Relaxed structures from a DFT study of C on Zr's site in HfZrO4 (P21)

They can include metastable forms and reference structures, such as a clean host or a free molecule. Learned potentials proposed many of the starting structures, and made any amorphous part.

A periodic cell (CHf32O128Zr31, charge +3, atomic moments summing to 0.9 μB), relaxed in r2SCAN:
192
Lattice="10.1016 -10.1551 -0.0009 -10.1016 -10.1551 0.0009 -10.097 0 -10.5312" pbc="T T T"
Hf -18.952 -10.171 -10.454
Hf -13.969 -15.218 -10.371
Hf -8.914 -10.132 -10.355
Hf -3.892 -10.086 -10.367
Hf -13.951 -5.065 -10.369
Hf -8.934 -5.051 -10.361
Hf -9.028 -15.176 -10.342
Hf -13.923 -10.174 -10.344
O -2.929 -6.9 -9.871
O -12.916 -11.94 -9.815
O -7.891 -11.929 -9.817
O -12.957 -6.862 -9.841
O -7.907 -6.832 -9.825
O -7.758 -1.607 -9.751
O -7.888 -17.249 -9.674
O -2.673 -11.76 -9.659
O -10.436 -16.39 -9.351
O -10.274 -8.842 -9.359
O -5.245 -13.95 -9.314
O -10.272 -13.879 -9.315
O -15.329 -8.903 -9.332
O -5.303 -8.857 -9.339
O -5.219 -3.794 -9.336
O -10.286 -3.747 -9.31
O -5.269 -16.503 -9.179
O -0.363 -8.89 -9.238
O -15.251 -11.441 -9.076
O -10.268 -11.376 -9.113
O -5.204 -11.412 -9.141
O -0.044 -11.362 -9.141
O -10.298 -6.299 -9.114
O -5.278 -6.31 -9.145
O -7.858 -19.187 -8.589
O -12.964 -14.557 -8.617
O -7.952 -14.549 -8.639
O -2.898 -14.507 -8.622
O -12.961 -9.403 -8.61
O -7.95 -9.432 -8.592
O -3.008 -9.391 -8.597
O -7.925 -4.285 -8.62
C -7.729 -17.883 -8.543
Zr -3.924 -12.703 -8.065
Zr -13.953 -7.593 -8.078
Zr -8.922 -7.575 -8.067
Zr -3.933 -7.561 -8.082
Zr -13.883 -12.742 -8.046
Zr -8.92 -12.657 -8.05
Zr -8.886 -2.499 -8.038
Zr -1.451 -10.4 -7.88
O -0.131 -8.546 -7.936
Zr -6.231 -15.162 -7.781
Zr -11.212 -15.314 -7.745
Zr -16.208 -10.206 -7.692
Zr -11.257 -10.113 -7.723
Zr -6.241 -10.134 -7.733
Zr -11.282 -5.014 -7.708
Zr -6.243 -5.05 -7.735
O -7.322 -17.268 -7.507
O -7.166 -12.011 -7.203
O -12.239 -11.929 -7.172
O -7.218 -6.878 -7.172
O -2.209 -6.915 -7.201
O -12.299 -6.848 -7.166
O -2.179 -12.127 -7.131
O -7.225 -1.751 -7.126
O -9.902 -13.962 -6.677
O -4.858 -13.973 -6.676
O -14.947 -8.892 -6.665
O -4.871 -8.867 -6.664
O -9.917 -8.84 -6.654
O -4.888 -3.782 -6.664
O -9.902 -3.711 -6.637
O -5.015 -16.516 -6.497
O -9.875 -11.403 -6.456
O -4.825 -11.423 -6.467
O 0.152 -11.229 -6.476
O -9.909 -6.29 -6.472
O -4.865 -6.313 -6.464
O -14.935 -11.407 -6.44
O 0.036 -6.33 -6.338
O -2.122 -9.437 -6.061
O -7.254 -14.534 -6.019
O -7.247 -9.408 -5.957
O 2.837 -9.416 -6.004
O -7.255 -4.302 -5.962
O -2.238 -4.27 -5.999
O -2.18 -14.501 -5.925
O -12.281 -9.385 -5.95
Hf -6.214 -17.84 -5.389
Hf -11.262 -12.694 -5.444
Hf -6.221 -12.7 -5.442
Hf -1.142 -12.663 -5.381
Hf -11.269 -7.579 -5.43
Hf -6.218 -7.604 -5.431
Hf -1.262 -7.584 -5.42
Hf -6.175 -2.548 -5.412
Hf -3.885 -15.251 -5.111
Hf -8.961 -15.25 -5.131
Hf -13.915 -10.155 -5.063
Hf -8.925 -10.132 -5.078
Hf -3.843 -10.13 -5.119
Hf -8.918 -5.057 -5.087
Hf -3.88 -5.024 -5.108
Hf 1.315 -10.282 -5.021
O 2.223 -6.871 -4.659
O -2.881 -17.038 -4.576
O -7.869 -11.931 -4.563
O -2.851 -6.798 -4.571
O 2.241 -12.016 -4.505
O -2.796 -11.888 -4.536
O -7.894 -6.855 -4.537
O -2.82 -1.779 -4.534
O -0.055 -8.882 -4.317
O -5.24 -13.958 -4.083
O -5.21 -8.878 -4.071
O 4.874 -8.878 -4.062
O -0.2 -3.806 -4.073
O -0.183 -13.942 -4.036
O -10.288 -8.851 -4.03
O -5.24 -3.791 -4.044
O -5.24 -16.5 -3.864
O -0.2 -16.48 -3.889
O -5.191 -11.414 -3.871
O -5.243 -6.334 -3.865
O -10.262 -11.405 -3.839
O -0.122 -11.435 -3.817
O 4.899 -11.417 -3.834
O -0.177 -6.358 -3.8
O -7.943 -14.519 -3.37
O -2.901 -14.511 -3.368
O -2.791 -9.336 -3.437
O -2.877 -19.576 -3.313
O 2.15 -14.545 -3.315
O -7.931 -9.428 -3.318
O 2.225 -9.446 -3.337
O -2.885 -4.346 -3.337
Zr -3.881 -17.732 -2.795
Zr -8.893 -12.696 -2.825
Zr -3.855 -12.688 -2.801
Zr -8.915 -7.572 -2.807
Zr -3.844 -7.565 -2.83
Zr 1.202 -7.611 -2.841
Zr -3.839 -2.529 -2.767
Zr 1.208 -12.708 -2.727
Zr -6.242 -15.203 -2.478
Zr -1.18 -15.176 -2.496
Zr -6.216 -10.164 -2.502
Zr -1.183 -10.157 -2.493
Zr -1.163 -5.052 -2.467
Zr 3.906 -10.151 -2.43
Zr -11.272 -10.112 -2.443
Zr -6.237 -5.058 -2.446
O -2.16 -16.994 -1.943
O -7.205 -11.967 -1.908
O -2.154 -11.955 -1.919
O 2.916 -11.978 -1.898
O -2.162 -6.863 -1.916
O 2.876 -6.881 -1.947
O -2.154 -1.767 -1.867
O -7.2 -6.907 -1.837
O 0.16 -8.863 -1.493
O -4.871 -13.943 -1.413
O 0.176 -13.945 -1.363
O -4.826 -8.872 -1.426
O 5.243 -8.865 -1.396
O -4.881 -3.798 -1.383
O 0.179 -3.773 -1.397
O 0.256 -16.459 -1.286
O -9.898 -8.843 -1.31
O -4.871 -16.477 -1.217
O -9.853 -11.395 -1.194
O -4.841 -11.408 -1.186
O 0.21 -11.403 -1.182
O 5.274 -11.42 -1.161
O -4.793 -6.329 -1.245
O 0.198 -6.321 -1.181
O -2.2 -14.462 -0.721
O 2.832 -14.508 -0.681
O -7.193 -9.416 -0.696
O -2.19 -9.411 -0.722
O 2.843 -9.385 -0.705
O 7.927 -9.355 -0.664
O 2.835 -4.285 -0.703
O -2.218 -4.248 -0.692
Hf -6.063 -7.648 -0.282
Hf -1.209 -17.626 -0.242
Hf -6.181 -12.685 -0.166
Hf -1.162 -12.655 -0.159
Hf 3.86 -12.689 -0.162
Hf -1.167 -7.595 -0.189
Hf 3.853 -7.578 -0.177
Hf -1.147 -2.51 -0.173

A periodic cell (CHf32O128Zr31, charge +4), relaxed in r2SCAN:
192
Lattice="10.1016 -10.1551 -0.0009 -10.1016 -10.1551 0.0009 -10.097 0 -10.5312" pbc="T T T"
Hf -13.973 -15.228 -10.358
Hf -8.918 -15.225 -10.368
Hf -8.923 -10.157 -10.37
Hf -3.904 -10.129 -10.37
Hf -13.966 -5.072 -10.366
Hf -8.941 -5.04 -10.353
Hf -13.947 -10.16 -10.344
O -7.996 -17.197 -9.792
O -12.927 -11.936 -9.835
O -7.894 -11.948 -9.826
O -2.839 -11.904 -9.81
O -13.003 -6.889 -9.826
O -7.897 -6.811 -9.822
O -2.872 -6.85 -9.845
O -7.821 -1.593 -9.771
O -10.111 -18.926 -9.466
O -10.297 -8.884 -9.375
O -10.305 -14.075 -9.336
O -5.24 -13.926 -9.316
O -15.425 -8.921 -9.274
O -5.268 -8.865 -9.335
O -5.226 -3.812 -9.348
O -10.295 -3.743 -9.303
O -0.203 -11.357 -9.248
O -5.336 -16.505 -9.124
O -15.3 -11.468 -9.135
O -10.279 -11.459 -9.131
O -5.221 -11.397 -9.136
O -10.317 -6.316 -9.107
O -5.255 -6.324 -9.118
O -10.328 -16.792 -8.931
O -17.984 -10.544 -8.905
O -2.863 -9.356 -8.674
O -7.951 -14.587 -8.611
O -12.978 -14.521 -8.627
O -2.906 -14.508 -8.614
O -13.015 -9.411 -8.607
O -7.949 -9.429 -8.624
O -7.941 -4.245 -8.621
C -9.736 -17.973 -8.474
O -8.31 -17.772 -8.47
Zr -13.907 -12.742 -8.058
Zr -8.9 -12.68 -8.058
Zr -3.847 -12.648 -8.07
Zr -14.004 -7.604 -8.061
Zr -8.93 -7.584 -8.078
Zr -3.917 -7.557 -8.049
Zr -8.953 -2.446 -8.014
Zr -6.178 -15.067 -7.78
Zr -1.254 -10.171 -7.826
Zr -11.269 -10.13 -7.754
Zr -6.24 -10.126 -7.744
Zr -11.294 -5.014 -7.714
Zr -6.279 -5.046 -7.73
Zr -11.283 -15.221 -7.642
Zr -16.194 -10.256 -7.648
O 0.004 -8.402 -7.305
O -7.179 -11.998 -7.207
O -2.118 -11.969 -7.196
O -12.25 -11.934 -7.186
O -7.251 -6.88 -7.172
O -12.379 -6.808 -7.147
O -2.294 -6.793 -7.132
O -7.166 -1.912 -7.117
O -9.917 -13.882 -6.669
O -4.823 -13.949 -6.67
O -4.853 -8.872 -6.676
O -9.94 -8.829 -6.7
O -4.886 -3.808 -6.673
O -14.941 -8.885 -6.596
O -9.909 -3.696 -6.645
O -5.213 -16.526 -6.508
O -14.927 -11.423 -6.46
O -9.876 -11.367 -6.492
O -4.829 -11.409 -6.473
O 0.215 -11.227 -6.504
O -9.954 -6.284 -6.452
O -4.911 -6.331 -6.44
O -0.017 -6.148 -6.275
O 2.758 -9.32 -6.182
O -7.258 -14.469 -6.028
O -12.284 -9.392 -5.982
O -7.249 -9.395 -5.985
O -2.132 -9.404 -6.035
O -2.25 -4.225 -5.989
O -2.203 -14.432 -5.95
O -7.258 -4.358 -5.929
Hf -1.199 -7.558 -5.462
Hf -6.211 -12.674 -5.436
Hf -11.248 -12.649 -5.448
Hf -1.147 -12.637 -5.418
Hf -11.293 -7.59 -5.444
Hf -6.236 -7.605 -5.426
Hf -6.192 -2.592 -5.407
Hf -6.212 -17.87 -5.299
Hf -8.934 -15.187 -5.108
Hf -3.88 -15.241 -5.112
Hf -13.919 -10.155 -5.078
Hf -8.92 -10.12 -5.117
Hf -3.844 -10.119 -5.126
Hf -8.936 -5.061 -5.073
Hf -3.871 -5.079 -5.105
Hf 1.305 -10.219 -5.039
O 2.209 -6.838 -4.709
O -2.911 -17.036 -4.598
O -2.81 -11.902 -4.562
O 2.242 -11.955 -4.52
O -7.86 -11.913 -4.548
O -7.905 -6.851 -4.527
O -2.838 -6.841 -4.546
O -2.804 -1.744 -4.533
O -0.071 -8.867 -4.277
O -5.242 -13.964 -4.088
O -10.293 -8.863 -4.11
O -5.221 -8.883 -4.077
O -0.201 -3.782 -4.066
O -0.204 -13.933 -4.045
O 4.869 -8.908 -4.028
O -5.23 -3.834 -4.049
O -5.254 -16.509 -3.854
O -10.249 -11.406 -3.895
O -5.203 -11.417 -3.876
O -0.13 -11.407 -3.858
O 4.891 -11.436 -3.861
O -0.204 -16.486 -3.837
O -5.252 -6.358 -3.831
O -0.161 -6.346 -3.781
O -2.895 -19.55 -3.351
O -7.932 -14.501 -3.351
O -2.913 -14.535 -3.382
O -7.923 -9.393 -3.352
O -2.841 -9.396 -3.39
O 2.279 -9.374 -3.418
O 2.151 -14.522 -3.313
O -2.888 -4.368 -3.345
Zr -3.904 -17.734 -2.791
Zr -8.904 -12.696 -2.823
Zr -3.834 -12.681 -2.836
Zr 1.186 -12.697 -2.754
Zr -8.923 -7.583 -2.816
Zr -3.851 -7.59 -2.806
Zr 1.181 -7.597 -2.823
Zr -3.86 -2.554 -2.795
Zr -11.325 -10.176 -2.564
Zr -6.248 -15.209 -2.469
Zr -1.19 -15.186 -2.466
Zr -6.22 -10.153 -2.506
Zr -1.191 -10.165 -2.49
Zr -1.171 -5.061 -2.461
Zr 3.902 -10.165 -2.435
Zr -6.236 -5.071 -2.448
O -2.199 -17.024 -1.957
O -2.126 -11.999 -1.934
O 2.897 -11.971 -1.904
O -7.233 -11.933 -1.853
O -2.175 -6.881 -1.899
O 2.874 -6.873 -1.948
O -2.166 -1.827 -1.925
O -7.3 -6.832 -1.763
O -9.986 -8.88 -1.51
O 0.16 -8.878 -1.492
O 0.197 -13.969 -1.377
O -4.863 -13.936 -1.417
O -4.879 -8.876 -1.387
O 5.239 -8.872 -1.389
O -4.892 -3.804 -1.385
O 0.179 -3.793 -1.39
O -9.913 -11.44 -1.28
O -4.884 -16.479 -1.195
O -4.806 -11.408 -1.232
O 0.199 -11.424 -1.194
O 5.256 -11.417 -1.195
O -4.854 -6.344 -1.203
O 0.19 -6.338 -1.163
O 0.12 -16.491 -1.122
O -2.221 -14.471 -0.729
O 2.827 -14.472 -0.662
O -7.272 -9.374 -0.733
O -2.209 -9.418 -0.72
O 2.829 -9.389 -0.725
O 7.912 -9.426 -0.719
O -2.219 -4.318 -0.686
O 2.832 -4.252 -0.699
Hf -1.312 -17.767 -0.275
Hf -6.078 -12.711 -0.223
Hf -1.165 -12.706 -0.16
Hf 3.876 -12.666 -0.167
Hf -6.146 -7.652 -0.2
Hf -1.192 -7.601 -0.18
Hf 3.849 -7.591 -0.165
Hf -1.195 -2.527 -0.179
Hf -9.002 -10.106 -0.114

A periodic cell (CHf16O64Zr15, charge +4), relaxed in r2SCAN:
96
Lattice="-0.0046 0 10.5321 10.0993 0 5.2652 -0.0023 10.1551 5.266" pbc="T T T"
C 1.149 3.633 2.954
O 0.135 1.247 3.933
O 5.281 1.265 3.945
O 0.209 6.329 3.875
O 0.441 3.777 4.07
O 2.821 0.82 4.394
O 7.892 0.644 4.481
Hf 3.878 2.445 5.216
Hf 1.155 0.056 5.362
Hf 1.247 5.189 5.548
O 7.333 3.339 5.991
O 2.283 8.607 6.028
O 2.293 3.403 6.1
O 9.935 1.327 6.354
O 4.888 6.303 6.435
O 4.877 1.26 6.502
O 4.91 3.769 6.732
O 2.224 9.788 6.918
O 7.289 0.786 7.114
O 2.219 0.868 7.071
O 2.255 5.957 7.147
O 7.199 5.774 7.15
Zr 1.047 2.52 7.641
Zr 6.264 7.584 7.719
Zr 6.308 2.543 7.75
Zr 1.176 7.721 7.784
Zr 9.036 0.109 8.005
Zr 3.94 5.171 8.054
Zr 8.861 5.167 8.075
Zr 4.004 10.038 8.174
O 8.062 3.302 8.572
O 7.984 8.224 8.57
O 2.979 8.248 8.668
O 2.646 3.398 8.87
O 0.097 1.269 8.999
O 5.228 1.235 9.113
O 5.281 6.328 9.13
O 0.213 6.369 9.127
O 5.239 3.783 9.307
O 0.244 8.895 9.285
O 5.293 8.871 9.333
O 0.001 3.844 9.482
O 2.802 0.808 9.79
O 7.829 0.795 9.767
O 7.931 5.778 9.833
O 2.861 5.883 9.772
Hf 8.89 2.469 10.308
O 2.322 3.412 10.318
Hf 4.085 2.398 10.372
Hf 3.878 7.598 10.414
Hf 8.955 7.618 10.37
Hf 1.016 0.109 10.519
Hf 1.179 5.202 10.605
Hf 6.242 5.045 10.699
Hf 6.253 10.125 10.746
O 7.166 3.197 11.189
O 7.261 8.328 11.214
O 2.264 8.468 11.272
O 9.869 1.269 11.725
O 4.891 6.314 11.736
O 4.795 1.179 11.795
O 9.945 6.399 11.781
O 9.913 8.921 11.843
O 4.775 3.753 11.943
O 9.892 3.834 11.882
O 4.907 8.877 11.962
O 2.242 5.911 12.319
O 7.159 0.698 12.439
O 0.487 3.899 12.402
O 7.216 5.753 12.428
Zr 6.185 2.52 13.004
Zr 1.191 7.626 12.966
Zr 6.322 7.626 12.994
Zr 3.88 5.169 13.267
Zr 3.823 10.125 13.316
Zr 8.883 5.089 13.365
O 2.394 3.403 13.543
O 7.815 3.282 13.87
O 7.989 8.385 13.853
O 2.85 8.365 13.953
O 5.249 6.346 14.382
O 0.184 8.89 14.536
O 4.987 3.787 14.611
O 5.272 8.867 14.578
O 2.83 5.891 15.037
O 7.85 5.888 15.058
Hf 8.808 2.385 15.558
Hf 4.001 7.593 15.579
Hf 8.924 7.641 15.588
Hf 6.218 5.03 15.932
Hf 6.255 10.103 15.955
O 7.301 8.4 16.513
O 9.859 6.305 16.983
O 9.95 8.876 17.127
O 4.89 8.812 17.182
Zr 8.847 10.065 18.487

A periodic cell (CHf16O64Zr15, charge +4), relaxed in r2SCAN:
96
Lattice="-0.0046 0 10.5321 10.0993 0 5.2652 -0.0023 10.1551 5.266" pbc="T T T"
O 1.853 0.457 1.956
O 0.74 1.274 2.376
O 2.374 3.428 3.044
O 5.207 1.24 3.896
O 0.177 6.291 3.893
O 7.87 0.72 4.513
O 2.741 0.841 4.459
O 2.798 5.853 4.527
Hf 3.861 2.461 5.217
Hf 1.142 5.043 5.468
O 2.232 3.315 5.989
O 2.266 8.399 5.985
O 7.391 3.354 6.067
O 9.969 1.23 6.448
O 4.842 1.25 6.491
O 4.868 6.321 6.463
O 4.907 3.774 6.697
O 7.197 0.786 7.134
O 2.244 0.723 7.183
O 2.167 5.841 7.19
O 7.212 5.775 7.205
Zr 1.205 2.493 7.745
Zr 1.204 7.654 7.708
Zr 6.251 2.563 7.773
Zr 6.249 7.558 7.751
Zr 3.848 5.074 8.049
Zr 3.89 10.105 8.114
Zr 8.918 4.988 8.202
O 7.897 3.236 8.69
O 2.829 3.285 8.71
O 2.863 8.36 8.672
O 7.882 8.362 8.671
O 0.113 1.215 9.035
O 5.201 6.343 9.139
O 5.262 1.273 9.186
O 0.204 6.427 9.161
O 5.238 3.81 9.341
O 5.208 8.888 9.343
O 0.151 9.066 9.312
O 0.085 3.824 9.538
O 7.996 0.72 9.73
O 10.026 3.819 9.67
O 2.84 0.781 9.849
O 2.85 5.825 9.809
O 7.834 5.871 9.818
Hf 3.948 2.52 10.338
Hf 3.878 7.578 10.37
Hf 8.914 7.58 10.376
Hf 8.773 2.541 10.526
Hf 1.143 5.197 10.628
Hf 6.264 0 10.723
Hf 6.188 5.098 10.707
Hf 6.201 10.133 10.712
Hf 1.289 10.028 10.771
O 2.184 3.225 11.328
O 7.151 3.343 11.307
O 2.235 8.323 11.285
O 7.352 8.486 11.371
O 10.024 1.226 11.538
O 4.793 1.245 11.791
O 9.877 6.317 11.766
O 4.862 6.357 11.763
O 4.754 3.812 11.941
O 9.942 8.846 11.865
O 4.881 8.875 11.944
O 9.89 3.74 12.175
O 7.286 0.879 12.359
O 0.434 3.882 12.394
O 7.2 5.812 12.445
O 2.231 5.862 12.357
C 1.662 3.449 12.525
Zr 6.101 2.571 13.014
Zr 6.194 7.584 13.018
Zr 1.201 7.535 13.05
Zr 8.719 9.913 13.204
Zr 3.861 5.176 13.344
Zr 8.887 5.135 13.372
Zr 3.906 10.132 13.372
O 7.771 3.329 13.948
O 7.924 8.229 13.928
O 2.861 8.385 13.935
O 5.237 6.332 14.419
O 5.002 3.77 14.609
O 0.156 8.81 14.559
O 5.274 8.876 14.621
O 7.886 5.859 15.13
Hf 8.77 2.481 15.466
Hf 3.905 7.594 15.657
Hf 8.945 7.628 15.693
Hf 1.196 10.026 15.782
Hf 6.246 5.061 16.001
O 7.337 8.466 16.582
O 9.867 6.273 17.014
O 9.973 8.816 17.23
O 4.912 8.873 17.224
Zr 8.862 10.07 18.505

A periodic cell (CHf16O64Zr15, charge -3, atomic moments summing to 0.7 μB), relaxed in r2SCAN:
96
Lattice="-0.0046 0 10.5321 10.0993 0 5.2652 -0.0023 10.1551 5.266" pbc="T T T"
O 0.228 6.448 3.822
O 5.233 1.263 3.871
O 0.114 1.319 3.996
O 0.014 4.002 4.228
O 7.855 0.737 4.55
O 2.851 0.76 4.556
Hf 3.865 2.502 5.086
Hf 1.109 0.151 5.404
Hf 1.172 5.138 5.433
O 2.094 8.068 5.82
O 7.154 3.218 5.925
O 2.187 3.267 5.896
O 9.805 1.223 6.432
O 4.806 1.259 6.443
O 4.842 6.301 6.448
O 4.828 3.78 6.675
O 7.168 0.687 7.201
O 2.12 0.762 7.213
O 2.142 5.721 7.226
O 7.191 5.751 7.202
O 2.033 10.102 7.312
Zr 6.243 2.531 7.715
Zr 1.205 7.726 7.695
Zr 1.172 2.612 7.782
Zr 6.226 7.57 7.772
Zr 9.004 0.136 8.072
Zr 3.843 5.062 8.088
Zr 8.967 5.061 8.086
Zr 3.831 10.037 8.134
O 2.931 3.173 8.648
O 7.908 3.252 8.603
O 7.926 8.356 8.598
O 2.962 8.07 8.672
O 5.202 1.248 9.117
O 5.203 6.305 9.139
O 0.125 6.488 9.052
O 0.168 1.358 9.157
O 5.296 3.779 9.321
O 0.207 8.965 9.313
O 0.298 3.885 9.383
O 5.194 8.851 9.393
O 7.825 0.776 9.829
O 7.876 5.892 9.812
O 2.849 0.68 9.876
O 2.861 5.596 9.911
Hf 3.979 2.451 10.332
Hf 8.96 2.575 10.35
Hf 8.941 7.658 10.356
Hf 3.728 7.474 10.503
Hf 6.278 5.062 10.688
Hf 6.206 10.134 10.709
Hf 1.13 0.047 10.787
Hf 1.251 4.942 11.048
O 7.235 8.346 11.222
O 2.178 8.564 11.197
O 7.259 3.282 11.263
O 2.191 2.789 11.383
O 4.835 1.201 11.75
O 4.97 6.307 11.725
O 9.897 6.372 11.702
O 9.85 1.356 11.824
O 4.875 3.764 11.9
O 9.833 8.883 11.902
O 9.951 3.857 12.012
O 4.855 8.85 11.994
O 2.432 6.306 12.272
O 7.179 0.705 12.463
C 2.21 3.592 12.509
O 7.264 5.792 12.47
Zr 6.244 2.536 13.024
Zr 6.287 7.642 13.016
Zr 1.149 7.789 12.966
Zr 3.871 5.114 13.245
Zr 3.815 10.148 13.327
Zr 8.897 0.086 13.369
Zr 8.982 5.135 13.363
O 2.856 3.177 13.598
O 7.946 3.271 13.903
O 2.881 8.378 13.889
O 7.94 8.389 13.905
O 5.26 6.363 14.385
O 5.171 3.813 14.577
O 5.229 8.884 14.621
O 0.17 8.995 14.595
O 2.869 5.726 14.998
O 7.899 5.841 15.132
Hf 3.871 7.571 15.604
Hf 8.962 7.645 15.596
Hf 8.971 2.591 15.683
Hf 6.222 5.056 15.969
Hf 6.236 10.099 15.982
O 7.232 8.322 16.509
O 10.012 6.414 17.025
O 9.655 3.937 17.059
O 4.829 8.807 17.227
O 9.854 8.977 17.158

A periodic cell (CHf16O64Zr15, charge +3, atomic moments summing to 0.9 μB), relaxed in r2SCAN:
96
Lattice="-0.0046 0 10.5321 10.0993 0 5.2652 -0.0023 10.1551 5.266" pbc="T T T"
O 2.326 2.864 3.275
C 1.131 2.704 3.647
O 0.501 1.575 3.825
O 5.243 1.287 3.946
O 0.172 6.287 3.877
O 0.395 3.741 4.043
O 7.895 0.738 4.546
O 2.834 5.837 4.526
O 2.93 0.631 4.617
Hf 3.88 2.445 5.248
Hf 1.212 5.192 5.525
O 2.187 8.331 5.904
O 7.189 3.249 5.951
O 2.205 3.334 6.043
O 9.897 1.257 6.404
O 4.887 1.267 6.541
O 4.882 6.315 6.461
O 4.808 3.774 6.757
O 7.223 0.705 7.202
O 2.217 0.821 7.216
O 7.213 5.74 7.163
O 2.182 5.856 7.195
O 2.03 10.066 7.236
Zr 1.007 2.581 7.652
Zr 6.266 2.566 7.737
Zr 6.271 7.596 7.733
Zr 1.207 7.782 7.74
Zr 8.996 0.113 7.943
Zr 8.949 5.067 7.936
Zr 3.891 5.189 8.108
Zr 3.936 10.06 8.143
O 8.041 3.223 8.595
O 3.005 8.191 8.63
O 7.96 8.306 8.6
O 2.687 3.309 8.915
O 0.149 1.313 9.083
O 5.298 1.26 9.18
O 0.129 3.898 9.177
O 5.277 6.359 9.158
O 0.198 6.481 9.153
O 5.231 3.809 9.334
O 5.287 8.892 9.325
O 0.224 9.082 9.307
O 8.019 0.744 9.822
O 2.867 5.849 9.832
O 7.909 5.751 9.822
O 2.887 0.722 9.906
O 2.274 3.361 10.345
Hf 4.091 2.414 10.424
Hf 8.768 2.565 10.417
Hf 3.896 7.612 10.403
Hf 8.91 7.587 10.357
Hf 1.092 0.033 10.637
Hf 1.074 5.197 10.623
Hf 6.229 5.104 10.691
Hf 6.261 10.148 10.722
Hf 1.256 10.121 10.799
O 7.093 3.228 11.219
O 7.222 8.315 11.203
O 2.212 8.354 11.278
O 9.925 1.313 11.684
O 4.849 1.184 11.829
O 9.802 3.869 11.827
O 4.834 6.327 11.764
O 9.928 6.411 11.781
O 9.842 8.894 11.867
O 4.709 3.735 12.007
O 4.88 8.89 11.96
O 7.237 0.778 12.439
O 2.117 5.718 12.405
O 7.18 5.786 12.428
Zr 1.167 7.596 13.036
Zr 6.284 7.656 13.01
Zr 6.186 2.547 13.096
Zr 3.849 5.178 13.292
Zr 8.888 5.187 13.342
Zr 3.867 10.13 13.381
O 7.988 8.385 13.839
O 7.82 3.37 13.92
O 2.917 8.303 13.883
O 5.242 6.349 14.389
O 4.958 3.802 14.632
O 0.198 8.872 14.585
O 5.289 8.887 14.614
O 7.873 5.912 15.09
Hf 8.967 2.593 15.649
Hf 3.96 7.609 15.617
Hf 8.951 7.735 15.599
Hf 6.223 5.044 15.938
Hf 6.301 10.131 15.987
O 7.297 8.404 16.529
O 9.851 3.937 16.979
O 9.882 6.462 17.005
O 4.902 8.839 17.193
O 9.963 8.936 17.218
Zr 8.881 10.148 18.605
